Relaxed point defects in CoAs3 (Im-3)

Each is one defect in a periodic cell, named by the atoms that it adds and removes. Nearby atoms may have rearranged, and its site needn't be the most stable one. Unless it was free, the lattice is the bulk crystal's, which may come from another functional.

One interstitial H atom (As12Co4H, net moment 1 μB), relaxed in r2SCAN with the lattice free:
17
Lattice="4.1071 4.1218 -4.1572 4.1071 4.1217 4.1572 4.1071 -4.1218 4.1572" pbc="T T T"
As 5.21 4.087 -1.686
As 2.79 1.226 0.005
As 5.368 1.219 0.005
H 5.426 4.087 0.005
As 8.125 2.797 1.251
As 8.125 5.378 1.251
As 5.21 4.087 1.696
Co 10.197 2.038 2.046
Co 10.197 6.136 2.046
Co 6.09 -2.084 2.121
Co 6.09 2.015 2.121
As 6.919 -0.034 2.821
As 4.018 -1.325 2.916
As 4.018 1.256 2.916
As 6.897 2.827 4.162
As 9.475 2.834 4.162
As 6.919 -0.034 5.504
